Relaxed structures from a DFT study of a 4-layer stack of MoS2 in AbA CaC AcA CaC stacking; sites lettered from the bottom, anions in capitals

They can include metastable forms, forms that only their symmetry keeps from distorting, and reference structures, such as a clean host or a free molecule. Many lattices were held, and may come from another functional.

A free-standing sheet (4 Mo and 8 S atoms), relaxed in r2SCAN+rVV10:
12
Lattice="2.7463 -1.5856 0 2.7463 1.5856 0 0 0 37" pbc="T T F"
S 0 0 7.608
Mo 1.831 0 9.167
S 0 0 10.725
S 3.662 0 13.822
Mo 0 0 15.381
S 3.662 0 16.94
S 0 0 20.05
Mo 3.662 0 21.609
S 0 0 23.168
S 3.662 0 26.285
Mo 0 0 27.844
S 3.662 0 29.402

A free-standing sheet (4 Mo and 8 S atoms), relaxed in rev-vdW-DF2:
12
Lattice="2.7394 -1.5816 0 2.7394 1.5816 0 0 0 37" pbc="T T F"
S 0 0 7.668
Mo 1.826 0 9.239
S 0 0 10.811
S 3.653 0 13.829
Mo 0 0 15.402
S 3.653 0 16.974
S 0 0 20.014
Mo 3.653 0 21.587
S 0 0 23.159
S 3.653 0 26.2
Mo 0 0 27.773
S 3.653 0 29.344

A free-standing sheet (4 Mo and 8 S atoms), relaxed in optB86b-vdW:
12
Lattice="2.7376 -1.5805 0 2.7376 1.5805 0 0 0 37" pbc="T T F"
S 0 0 7.634
Mo 1.825 0 9.206
S 0 0 10.778
S 3.65 0 13.821
Mo 0 0 15.394
S 3.65 0 16.967
S 0 0 20.025
Mo 3.65 0 21.598
S 0 0 23.171
S 3.65 0 26.23
Mo 0 0 27.803
S 3.65 0 29.375

A free-standing sheet (4 Mo and 8 S atoms), relaxed in LDA:
12
Lattice="2.7023 -1.5602 0 2.7023 1.5602 0 0 0 37" pbc="T T F"
S 0 0 7.9
Mo 1.802 0 9.458
S 0 0 11.015
S 3.603 0 13.91
Mo 0 0 15.469
S 3.603 0 17.027
S 0 0 19.957
Mo 3.603 0 21.516
S 0 0 23.075
S 3.603 0 25.999
Mo 0 0 27.559
S 3.603 0 29.115
